Relaxed point defects in CdMg2S3 (Cmc21)

Each is one defect in a periodic cell, named by the atoms that it adds and removes. Nearby atoms may have rearranged, and its site needn't be the most stable one. Unless it was free, the lattice is the bulk crystal's, which may come from another functional.

Mg in place of one S atom (Cd8Mg17S23, charge -1, atomic moments summing to 0.3 μB), relaxed in r2SCAN:
48
Lattice="0 7.0433 -6.571 0 7.0433 6.571 12.2033 0 0" pbc="T T T"
S 10.066 5.921 -4.063
S 3.97 9.373 -4.06
S 8.2 9.436 -4.142
S 2.189 5.796 -3.953
S 6.069 5.788 -4.022
Mg 10.373 8.352 -3.516
Mg 8.114 4.708 -3.296
Mg 1.929 8.162 -3.268
Cd 6.114 8.233 -3.286
Mg 4.114 4.587 -3.174
Cd 12.184 4.709 -3.224
S 10.199 8.385 -1.046
S 8.181 4.648 -0.865
S 8.215 11.709 -0.874
S 2.176 1.07 -0.765
S 10.132 1.098 -0.826
S 2.13 8.103 -0.771
S 4.015 11.627 -0.799
S 6.128 1.238 -0.716
S 3.997 4.623 -0.733
S 12.102 4.823 -0.663
S 6.154 8.262 -0.711
S 0.071 11.856 -0.515
Mg 10.075 6.106 -0.237
Mg 8.208 2.329 -0.027
Cd 6.113 5.82 0.045
Mg 4.081 9.33 0.04
Mg 8.208 9.415 -0.04
Cd 6.114 12.871 -0.022
Mg 10.13 12.93 0.039
Mg 4.068 2.313 0.064
Mg 1.981 5.81 0.087
Cd 0.076 9.353 0.09
Mg 2.166 12.913 0.175
Cd 0.139 1.298 0.969
Cd 11.156 3.853 1.707
S 9.791 6.179 2.184
S 8.188 9.489 2.419
S 4.018 9.362 2.495
S 6.055 5.765 2.597
S 2.067 5.855 2.56
S 0.025 9.301 2.618
Mg 8.172 4.728 3.231
Mg 4.04 4.64 3.31
Cd 6.154 8.212 3.288
Mg 10.136 8.259 3.324
Mg 2.053 8.16 3.385
Mg 0.616 4.26 3.78

Cd in place of one S atom (Cd9Mg16S23, charge +4), relaxed in r2SCAN:
48
Lattice="0 7.0433 -6.571 0 7.0433 6.571 12.2033 0 0" pbc="T T T"
Cd 4.116 7.228 -5.637
S 2.196 6.117 -4.195
S 8.184 9.522 -4.162
S 6.053 5.987 -4.092
S 10.08 6.024 -4.116
S 0.002 9.416 -4.059
Mg 8.171 4.771 -3.275
Mg 10.15 8.339 -3.336
Cd 12.008 4.698 -3.248
Mg 4.058 4.892 -3.204
Mg 1.488 8.019 -2.904
Cd 6.642 8.128 -2.892
Mg 4.062 2.509 -1.246
S 8.16 4.697 -0.852
S 10.087 8.145 -0.901
S 8.391 11.593 -0.874
S 2.143 1.104 -0.763
S 10.092 1.184 -0.809
S 0.063 4.833 -0.754
S 4.026 4.821 -0.793
S 12.062 11.72 -0.746
S 6.011 1.2 -0.618
S 2.116 8.248 -0.64
S 4.008 11.799 -0.615
S 6.084 8.364 -0.52
Cd 6.42 12.717 -0.135
Mg 1.784 12.82 -0.082
Mg 8.143 2.412 -0.025
Cd 12.166 2.409 -0.03
Mg 10.156 5.877 -0.044
Mg 10.165 12.999 0.029
Mg 2.054 5.91 0.112
Cd 6.157 5.869 0.097
Cd 12.087 9.322 0.072
Mg 8.248 9.361 0.097
Mg 4.036 9.457 0.218
S 10.095 6.012 2.389
S 8.226 9.527 2.52
S 2.062 5.896 2.551
S 12.188 9.377 2.598
S 6.129 5.792 2.655
S 4.015 9.508 2.756
Cd 6.255 8.223 3.239
Mg 8.252 4.743 3.274
Cd 12.075 4.775 3.295
Mg 1.943 8.196 3.274
Mg 10.152 8.248 3.332
Mg 4.051 5.199 3.588

Cd in place of one S atom (Cd9Mg16S23, charge -2), loosely relaxed in r2SCAN:
48
Lattice="0 7.0433 -6.571 0 7.0433 6.571 12.2033 0 0" pbc="T T T"
S 8.123 9.519 -4.167
S 2.225 5.846 -4.056
S 4.099 9.332 -4.054
S 6.07 5.782 -3.957
S 10.103 6.182 -4.025
Cd 0.594 9.695 -3.884
Cd 12.2 4.67 -3.477
Mg 10.211 8.614 -3.274
Mg 4.068 4.567 -3.172
Mg 8.202 4.863 -3.243
Cd 6.195 8.214 -3.213
Mg 2.389 7.961 -2.888
Cd 0.345 9.427 -1.065
S 2.169 1.051 -0.978
S 10.078 1.185 -0.913
S 12.137 4.756 -0.894
S 10.173 8.244 -0.853
S 8.169 4.707 -0.813
S 8.219 11.753 -0.829
S 6.144 1.197 -0.678
S 4.016 4.525 -0.723
S 3.98 11.605 -0.743
S 6.252 8.287 -0.649
S 2.439 7.858 -0.459
S 12.146 11.941 -0.419
Mg 10.18 5.944 -0.07
Mg 4.027 2.21 0.041
Mg 8.177 2.395 -0.039
Mg 8.303 9.451 0.049
Cd 6.075 12.838 0.037
Cd 0.022 2.274 0.128
Cd 6.057 5.838 0.085
Mg 2.049 12.959 0.053
Mg 10.117 13.065 0.116
Mg 1.957 5.578 0.173
Mg 4.199 9.342 0.158
S 9.669 6.24 2.306
S 0.04 9.304 2.37
S 8.184 9.621 2.489
S 1.791 5.557 2.598
S 5.89 5.8 2.639
S 4.026 9.337 2.569
Mg 1.945 8.017 3.148
Mg 10.201 8.403 3.222
Mg 8.001 4.766 3.27
Cd 6.185 8.248 3.333
Mg 3.864 4.583 3.368
Cd 11.149 4.551 3.605

Cd in place of one S atom (Cd9Mg16S23, charge -4), loosely relaxed in r2SCAN:
48
Lattice="0 7.0433 -6.571 0 7.0433 6.571 12.2033 0 0" pbc="T T T"
S 3.799 9.514 -4.164
S 9.964 5.829 -4.069
S 2.192 6.029 -4.085
S 6.092 5.783 -3.946
S 7.749 9.221 -3.865
Mg 1.578 8.469 -3.555
Cd 0.031 4.768 -3.389
Mg 4.047 4.737 -3.232
Mg 8.094 4.654 -3.104
Cd 5.638 8.168 -3.102
Mg 9.746 8 -2.986
Cd 11.951 9.415 -1.478
S 2.153 8.204 -0.998
S 10.139 1.114 -0.848
S 4.1 4.644 -0.799
S 0.126 4.729 -0.829
S 8.269 11.593 -0.762
S 4.065 11.676 -0.811
S 8.235 4.548 -0.663
S 6.266 1.237 -0.593
S 9.866 7.868 -0.564
S 6.002 8.224 -0.549
S 0.058 11.882 -0.48
Mg 2.083 5.96 -0.125
Mg 4.156 2.331 0.001
Cd 6.189 12.851 0.032
Mg 10.197 12.951 0.025
Mg 8.108 9.313 0.124
Mg 3.94 9.374 0.061
Mg 2.109 12.932 0.056
Cd 6.184 5.792 0.196
Cd 0.319 2.096 0.269
Mg 10.32 5.578 0.324
Mg 8.445 2.314 0.36
S 2.526 6.232 2.26
Cd 11.19 2.833 2.401
S 0.023 9.408 2.466
S 4.101 9.523 2.5
S 8.101 9.473 2.557
S 6.298 5.682 2.737
S 10.098 6.151 2.651
Cd 0.499 4.826 3.237
Mg 2.042 8.388 3.196
Mg 8.551 4.437 3.318
Mg 4.11 4.728 3.288
Mg 10.206 8.409 3.315
Cd 6.113 8.138 3.414
S 2.383 8.076 5.572

Cd in place of one S atom (Cd9Mg16S23, charge +3, atomic moments summing to 0.5 μB), relaxed in r2SCAN:
48
Lattice="0 7.0433 -6.571 0 7.0433 6.571 12.2033 0 0" pbc="T T T"
Cd 4.127 7.892 -5.16
S 2.156 6.058 -4.179
S 6.096 5.886 -4.072
S 10.106 5.986 -4.106
S 8.182 9.488 -4.134
S 12.192 9.392 -4.035
Mg 8.192 4.742 -3.269
Cd 12.126 4.742 -3.271
Mg 4.058 4.857 -3.272
Mg 10.139 8.283 -3.298
Mg 1.631 8.078 -2.973
Cd 6.396 8.189 -3.036
Mg 4.078 2.483 -1.276
S 10.095 8.171 -0.861
S 10.094 1.172 -0.812
S 8.194 4.672 -0.84
S 4.016 4.805 -0.843
S 8.289 11.669 -0.844
S 2.155 1.124 -0.745
S 0.034 4.809 -0.744
S 2.092 8.217 -0.656
S 3.993 11.677 -0.711
S 12.134 11.791 -0.713
S 6.027 1.206 -0.638
S 6.086 8.335 -0.582
Cd 6.227 12.756 -0.086
Mg 1.941 12.854 -0.063
Mg 8.144 2.388 -0.005
Cd 12.176 2.382 -0.021
Cd 6.16 5.85 0.032
Mg 10.158 5.889 -0.015
Mg 8.213 9.401 0.046
Mg 10.152 12.981 0.03
Mg 2.038 5.88 0.081
Cd 12.108 9.377 0.062
Mg 4.039 9.397 0.179
S 10.095 5.982 2.426
S 2.068 5.881 2.524
S 8.228 9.498 2.486
S 6.121 5.77 2.596
S 12.198 9.376 2.602
S 4.017 9.463 2.727
Cd 6.271 8.188 3.249
Mg 8.223 4.72 3.296
Cd 12.098 4.758 3.325
Mg 1.941 8.172 3.294
Mg 10.158 8.244 3.323
Mg 4.057 5.078 3.513

Cd in place of one S atom (Cd9Mg16S23, charge -1, atomic moments summing to 0.4 μB), loosely relaxed in r2SCAN:
48
Lattice="0 7.0433 -6.571 0 7.0433 6.571 12.2033 0 0" pbc="T T T"
S 2.229 5.802 -4.075
S 10.062 5.961 -4.051
S 3.942 9.392 -4.053
S 8.204 9.474 -4.094
Cd 0.208 9.451 -3.998
S 6.096 5.825 -3.943
Cd 0.024 4.621 -3.447
Cd 6.099 8.285 -3.261
Mg 4.115 4.603 -3.174
Mg 8.14 4.725 -3.21
Mg 9.957 8.151 -3.094
Mg 2.296 7.915 -2.965
Cd 0.12 9.459 -1.14
S 2.169 1.112 -0.981
S 10.024 1.147 -0.958
S 12.187 4.774 -0.887
S 8.187 4.679 -0.769
S 3.998 11.672 -0.767
S 8.207 11.721 -0.789
S 4.019 4.618 -0.727
S 10.066 8.172 -0.712
S 6.151 8.301 -0.697
S 6.109 1.239 -0.614
S 2.272 8.041 -0.565
S 12.185 11.988 -0.419
Mg 4 2.303 0.039
Cd 12.19 2.256 -0.027
Mg 8.185 2.371 0.007
Mg 10.211 5.844 0.01
Mg 1.978 5.728 0.103
Cd 6.092 5.869 0.077
Mg 4.131 9.401 0.115
Mg 8.168 9.439 0.076
Cd 6.09 12.869 0.057
Mg 2.098 13.016 0.055
Mg 10.095 13.044 0.076
S 9.965 6.027 2.436
S 0.005 9.299 2.353
S 1.987 5.805 2.541
S 4.072 9.388 2.535
S 8.135 9.499 2.506
S 6.031 5.766 2.635
Mg 1.993 8.199 3.152
Mg 10.184 8.333 3.182
Mg 8.131 4.734 3.334
Mg 3.963 4.661 3.361
Cd 6.133 8.195 3.402
Cd 11.953 4.928 3.587

Cd in place of one S atom (Cd9Mg16S23, charge -3, atomic moments summing to 0.3 μB), loosely relaxed in r2SCAN:
48
Lattice="0 7.0433 -6.571 0 7.0433 6.571 12.2033 0 0" pbc="T T T"
S 9.935 5.831 -4.052
S 2.218 6.016 -4.07
S 3.993 9.495 -4.138
S 8.035 9.337 -3.997
Cd 11.739 9.485 -3.953
S 6.133 5.797 -3.937
Cd 0.01 4.73 -3.523
Mg 1.94 8.385 -3.302
Mg 4.073 4.769 -3.219
Cd 5.941 8.234 -3.19
Mg 8.11 4.595 -3.127
Mg 9.844 7.983 -2.935
Cd 11.95 9.432 -1.203
S 2.199 1.134 -0.96
S 10.012 1.077 -0.935
S 0.066 4.828 -0.926
S 4.071 4.669 -0.791
S 2.131 8.226 -0.843
S 4.012 11.729 -0.821
S 8.195 4.545 -0.684
S 8.21 11.624 -0.737
S 6.097 1.211 -0.639
S 5.99 8.274 -0.622
S 9.794 7.915 -0.512
S 0.025 11.912 -0.361
Mg 2.051 5.943 -0.087
Mg 4.036 2.362 -0.003
Mg 8.209 2.243 0.123
Cd 0.052 2.305 0.056
Cd 6.154 5.839 0.134
Mg 3.956 9.437 0.063
Cd 6.126 12.846 0.058
Mg 2.078 13.012 0.074
Mg 10.149 12.973 0.064
Mg 10.264 5.652 0.2
Mg 8.04 9.356 0.151
S 2.532 6.249 2.277
S 12.171 9.339 2.426
S 4.077 9.56 2.499
S 10.244 5.851 2.597
S 8.111 9.395 2.571
S 6.254 5.735 2.682
Mg 10.201 8.182 3.203
Mg 2.014 8.399 3.195
Mg 4.096 4.735 3.286
Mg 8.364 4.597 3.372
Cd 0.709 4.69 3.386
Cd 6.037 8.173 3.372

One interstitial Mg atom (Cd16Mg33S48, charge +2), relaxed in r2SCAN:
97
Lattice="0 14.0867 0 -12.2033 7.0433 0 0 7.0433 13.1421" pbc="T T T"
Mg -4.038 2.355 -0.001
Cd -6.11 5.836 0.012
Cd -0.009 9.339 0.017
Cd -12.191 9.368 0.013
Mg -4.073 9.404 0.007
Mg -2.039 12.911 0.03
Mg -8.145 16.419 0.028
Mg -8.171 9.406 0.055
Mg -10.148 12.894 0.059
S -2.311 6.001 2.379
S -10.113 19.759 2.414
S -4.058 9.452 2.466
S -5.946 12.916 2.489
S -2.037 12.956 2.484
S -8.192 16.38 2.482
S -3.925 16.491 2.457
S -6.169 5.795 2.577
S -0.007 9.217 2.579
S -8.316 9.466 2.583
S -10.107 12.809 2.578
S -12.08 9.378 2.683
Cd -0.282 4.882 3.07
Mg -10.14 7.896 3.144
Mg -7.912 11.836 3.168
Mg -4.139 4.672 3.314
Cd -6.12 8.229 3.325
Mg -2.112 8.256 3.313
Cd -0.038 11.64 3.337
Mg -3.986 11.738 3.303
Mg -10.148 15.196 3.337
Cd -6.029 15.329 3.293
Mg -2.004 15.252 3.322
Mg -8.139 18.665 3.33
Mg -10.254 10.518 4.405
S -8.298 11.624 5.648
S -10.117 22.354 5.646
S -12.096 11.707 5.726
S -2.061 8.142 5.753
S -4.013 11.645 5.751
S -10.105 15.225 5.777
S -2.144 15.169 5.76
S -6.14 15.314 5.848
S -8.199 18.748 5.773
S -3.967 18.702 5.75
S -6.076 8.242 5.873
S -12.2 18.854 5.882
Mg -2.015 5.839 6.554
Mg -8.079 9.337 6.644
Mg -4.02 9.342 6.602
Cd -6.063 12.889 6.576
Mg -2.073 12.87 6.615
Cd -12.199 16.412 6.641
Mg -4.085 16.407 6.602
Mg -8.167 16.451 6.629
Cd -6.066 19.881 6.619
Mg -10.148 19.954 6.601
Mg -10.146 12.979 6.658
Cd -0.122 16.307 6.701
S -3.974 9.403 9.037
S -4.018 16.447 9.038
S -10.096 19.999 9.043
S -2.072 19.975 8.99
S -6.128 12.824 9.11
S -10.099 12.947 9.072
S -2.103 12.931 9.056
S -8.212 16.468 9.073
S -8.208 23.487 9.05
S -12.191 16.358 9.193
S -6.094 19.86 9.167
S -12.199 23.381 9.191
Mg -4.07 11.706 9.845
Mg -4.023 18.754 9.849
Mg -2.035 8.181 9.887
Mg -8.152 11.701 9.88
Mg -10.143 15.249 9.929
Mg -2.077 15.234 9.879
Cd -6.117 15.27 9.896
Cd -12.198 18.809 9.896
Mg -8.152 18.766 9.902
Cd -0.006 18.799 9.887
Mg -10.141 22.271 9.929
Cd -6.078 22.315 9.859
S -8.188 11.663 12.315
S -4.037 11.686 12.289
S -2.122 15.241 12.315
S -3.959 18.733 12.297
S -2.074 8.173 12.352
S -10.097 15.192 12.398
S -8.197 18.743 12.373
S -0.012 18.821 12.428
S -10.099 22.225 12.376
S -6.091 22.391 12.413
S -0.013 11.819 12.488
S -6.135 15.333 12.464
Mg -2.112 12.938 13.061
Cd -6.048 19.945 13.052
Mg -10.148 26.934 13.109

One interstitial Cd atom (Cd17Mg32S48, charge +2), relaxed in r2SCAN:
97
Lattice="0 14.0867 0 -12.2033 7.0433 0 0 7.0433 13.1421" pbc="T T T"
Cd -6.11 5.836 0.005
Cd -0.01 9.341 0.009
Mg -8.167 9.402 0.024
Mg -4.071 9.405 0.002
Mg -10.15 12.897 0.027
Mg -2.043 12.912 0.019
Mg -8.146 16.421 0.016
S -2.297 5.996 2.382
S -10.112 19.772 2.409
S -8.283 9.449 2.545
S -4.049 9.455 2.46
S -10.1 12.855 2.536
S -5.955 12.915 2.485
S -2.044 12.957 2.472
S -8.191 16.393 2.47
S -3.935 16.49 2.452
S -6.162 5.796 2.57
S -0.007 9.23 2.571
S -12.114 9.354 2.633
Cd -0.264 4.884 3.083
Mg -10.141 7.907 3.15
Mg -7.921 11.835 3.166
Mg -4.134 4.673 3.306
Cd -6.102 8.225 3.319
Mg -2.105 8.257 3.305
Mg -3.989 11.742 3.293
Cd -0.04 11.654 3.325
Mg -10.147 15.221 3.331
Mg -2.023 15.246 3.315
Cd -6.038 15.328 3.283
Mg -8.137 18.675 3.32
Cd -10.251 10.528 4.385
S -2.074 8.156 5.744
S -8.241 11.659 5.681
S -3.999 11.653 5.74
S -3.983 18.708 5.743
S -10.112 22.287 5.683
S -12.151 11.747 5.781
S -10.103 15.222 5.771
S -2.139 15.175 5.753
S -6.129 15.325 5.838
S -8.195 18.735 5.764
S -6.079 8.248 5.866
S -0.003 11.798 5.872
Mg -2.063 5.868 6.569
Mg -8.082 9.338 6.644
Mg -4.028 9.357 6.597
Cd 0.001 9.359 6.629
Cd -6.017 12.917 6.595
Mg -2.064 12.876 6.61
Mg -8.162 16.443 6.621
Mg -4.078 16.417 6.597
Mg -10.15 19.903 6.611
Cd -6.078 19.888 6.611
Mg -10.145 12.981 6.663
Cd -0.12 16.308 6.706
S -3.98 9.408 9.031
S -4.013 16.45 9.032
S -10.099 19.989 9.046
S -2.083 19.978 9
S -8.208 23.487 9.048
S -6.123 12.826 9.122
S -10.099 12.944 9.073
S -2.104 12.933 9.05
S -8.21 16.463 9.064
S -12.194 16.353 9.182
S -6.098 19.863 9.159
S -12.2 23.383 9.195
Mg -4.065 11.707 9.848
Mg -4.032 18.755 9.849
Mg -2.043 8.186 9.88
Mg -8.151 11.7 9.878
Cd -0.001 11.759 9.887
Mg -10.145 15.247 9.916
Mg -2.078 15.234 9.879
Cd -6.112 15.275 9.89
Mg -8.15 18.76 9.891
Cd -0.01 18.803 9.882
Mg -10.141 22.268 9.917
Cd -6.078 22.315 9.856
S -2.087 8.171 12.339
S -8.189 11.667 12.312
S -4.032 11.686 12.29
S -2.123 15.238 12.314
S -3.967 18.734 12.293
S -10.099 15.193 12.379
S -8.198 18.74 12.357
S -0.014 18.823 12.424
S -10.1 22.233 12.361
S -6.093 22.388 12.408
S -0.015 11.816 12.472
S -6.128 15.33 12.454
Mg -4.043 9.399 13.138
Mg -2.107 12.935 13.064
Cd -12.198 16.406 13.121
Cd -6.056 19.943 13.051
Mg -10.151 26.939 13.104

One Mg vacancy (Cd16Mg31S48, charge -2), relaxed in r2SCAN:
95
Lattice="0 14.0867 0 -12.2033 7.0433 0 0 7.0433 13.1421" pbc="T T T"
S -10.096 12.966 2.443
S -8.209 16.481 2.438
S -10.108 19.998 2.443
S -6.098 5.8 2.548
S -2.101 5.908 2.451
S -8.223 9.44 2.462
S -3.999 9.425 2.452
S -6.105 12.842 2.54
S -2.112 12.953 2.452
S -4.001 16.48 2.45
S -0.011 2.266 2.55
S -0.008 9.318 2.56
Cd -6.188 8.288 3.216
Mg -8.153 11.674 3.25
Cd -12.182 11.752 3.249
Mg -4.061 4.699 3.272
Mg -10.107 8.244 3.252
Mg -2.066 8.21 3.277
Mg -4.069 11.721 3.265
Mg -10.153 15.251 3.268
Cd -6.108 15.275 3.254
Mg -2.051 15.256 3.275
Cd -12.198 18.818 3.26
Mg -8.151 18.792 3.256
S -2.105 8.178 5.736
S -8.205 11.722 5.734
S -4.003 11.702 5.731
S -10.104 15.228 5.721
S -2.112 15.222 5.735
S -8.209 18.746 5.714
S -3.995 18.743 5.73
S -10.12 22.257 5.738
S -0.005 4.772 5.831
S -6.092 8.288 5.832
S -0.012 11.813 5.832
S -6.102 15.342 5.82
Mg -8.153 9.403 6.521
Mg -2.052 5.878 6.576
Mg -4.06 9.4 6.571
Mg -10.152 12.927 6.564
Cd -6.11 12.898 6.576
Mg -2.059 12.922 6.575
Cd -12.202 16.411 6.572
Mg -8.153 16.449 6.569
Mg -4.06 16.446 6.577
Cd 0 16.41 6.571
Cd -6.108 19.938 6.56
Mg -10.157 19.962 6.564
S -4.001 9.436 9.024
S -10.1 12.96 9.006
S -2.105 12.954 9.025
S -8.207 16.475 8.99
S -4.014 16.475 9.016
S -10.104 19.991 9.005
S -2.105 19.999 9.027
S -8.209 23.52 8.996
S 0 9.32 9.123
S -6.106 12.858 9.128
S -0.006 16.367 9.136
S -6.107 19.876 9.116
Mg -2.049 8.217 9.875
Mg -8.154 11.736 9.859
Mg -4.065 11.74 9.868
Mg -10.135 15.263 9.932
Mg -2.071 15.261 9.863
Cd -12.193 18.807 9.882
Mg -8.16 18.755 9.928
Mg -4.061 18.768 9.872
Mg -10.147 22.287 9.854
Cd -6.115 22.322 9.86
Cd -12.19 25.869 9.875
Cd -6.136 15.312 9.983
S -2.107 8.191 12.316
S -8.201 11.701 12.305
S -4.01 11.7 12.311
S -10.078 15.226 12.305
S -2.105 15.226 12.31
S -8.223 18.72 12.302
S -4 18.747 12.314
S -10.109 22.271 12.304
S -0.01 11.813 12.432
S -0.005 18.854 12.431
S -6.098 22.375 12.418
S -6.152 15.379 12.457
Mg -4.055 9.405 13.133
Mg -2.062 12.921 13.131
Mg -10.143 12.996 13.108
Cd -6.114 12.999 13.102
Cd -12.103 16.365 13.1
Mg -4.115 16.416 13.121
Cd -0.004 16.407 13.13
Mg -10.097 19.926 13.109
Cd -6.196 19.864 13.09
Mg -2.063 19.975 13.132
Mg -8.152 23.492 13.12

One Cd vacancy (Cd15Mg32S48, charge -2), relaxed in r2SCAN:
95
Lattice="0 14.0867 0 -12.2033 7.0433 0 0 7.0433 13.1421" pbc="T T T"
Mg -4.043 9.392 0.003
Mg -8.159 16.436 0.003
S -2.102 5.907 2.446
S -2.118 12.943 2.445
S -10.1 12.951 2.446
S -10.084 19.987 2.445
S 0 2.248 2.525
S 0 9.318 2.543
S -8.2 9.423 2.453
S -3.994 9.421 2.46
S -8.208 16.464 2.46
S -4.002 16.467 2.453
S -6.099 5.789 2.557
S -6.104 12.832 2.557
Cd 0.001 4.612 3.189
Mg -10.21 8.232 3.242
Cd 0.001 11.784 3.244
Mg -1.992 15.275 3.242
Mg -4.035 4.677 3.266
Cd -6.112 8.239 3.27
Mg -2.04 8.191 3.273
Mg -8.167 11.72 3.266
Mg -4.048 11.728 3.277
Mg -10.162 15.234 3.273
Cd -6.09 15.283 3.27
Mg -8.155 18.771 3.277
S -2.103 8.176 5.723
S -8.205 11.694 5.731
S -4 11.693 5.735
S -10.098 15.219 5.723
S -2.123 15.206 5.73
S -8.202 18.737 5.735
S -3.997 18.737 5.731
S -10.078 22.249 5.731
S 0.001 4.775 5.806
S -6.098 8.282 5.843
S 0 11.807 5.816
S -6.105 15.326 5.843
Cd 0.001 16.406 6.499
Mg -2.037 5.873 6.561
Mg -8.154 9.392 6.574
Mg -4.044 9.392 6.573
Cd 0.001 9.365 6.58
Mg -10.165 12.916 6.561
Cd -6.104 12.878 6.577
Mg -2.043 12.915 6.574
Mg -8.158 16.436 6.573
Mg -4.048 16.435 6.574
Cd -6.097 19.921 6.577
Mg -10.159 19.958 6.574
S -3.988 9.428 9.013
S -2.089 12.931 9.017
S -10.1 12.954 9.005
S -8.214 16.471 9.013
S -4 16.47 9.026
S -10.113 19.975 9.017
S -2.102 19.997 9.005
S -8.202 23.513 9.026
S 0 9.314 9.105
S -6.103 12.835 9.139
S 0 16.355 9.092
S -6.1 19.879 9.139
Mg -2.042 15.231 9.848
Mg -10.161 22.275 9.848
Mg -2.033 8.209 9.946
Mg -8.169 11.733 9.872
Mg -4.036 11.723 9.871
Mg -10.169 15.252 9.946
Cd -6.119 15.293 9.878
Mg -8.167 18.766 9.871
Mg -4.034 18.777 9.872
Cd 0.001 18.808 9.857
Cd -6.083 22.337 9.877
Cd 0.001 11.724 10.001
S -2.095 8.18 12.312
S -8.215 11.683 12.318
S -4.005 11.702 12.314
S -10.107 15.223 12.313
S -2.115 15.211 12.299
S -8.196 18.745 12.314
S -3.987 18.726 12.318
S -10.087 22.254 12.299
S -6.098 15.341 12.433
S 0.001 18.837 12.415
S -6.104 22.384 12.433
S 0.001 11.759 12.467
Mg -3.974 9.364 13.116
Cd -6.111 12.883 13.121
Mg -1.987 12.876 13.117
Mg -10.162 12.998 13.111
Mg -8.228 16.408 13.116
Cd 0.001 16.387 13.111
Mg -10.215 19.92 13.117
Cd -6.091 19.926 13.121
Mg -2.04 20.042 13.111
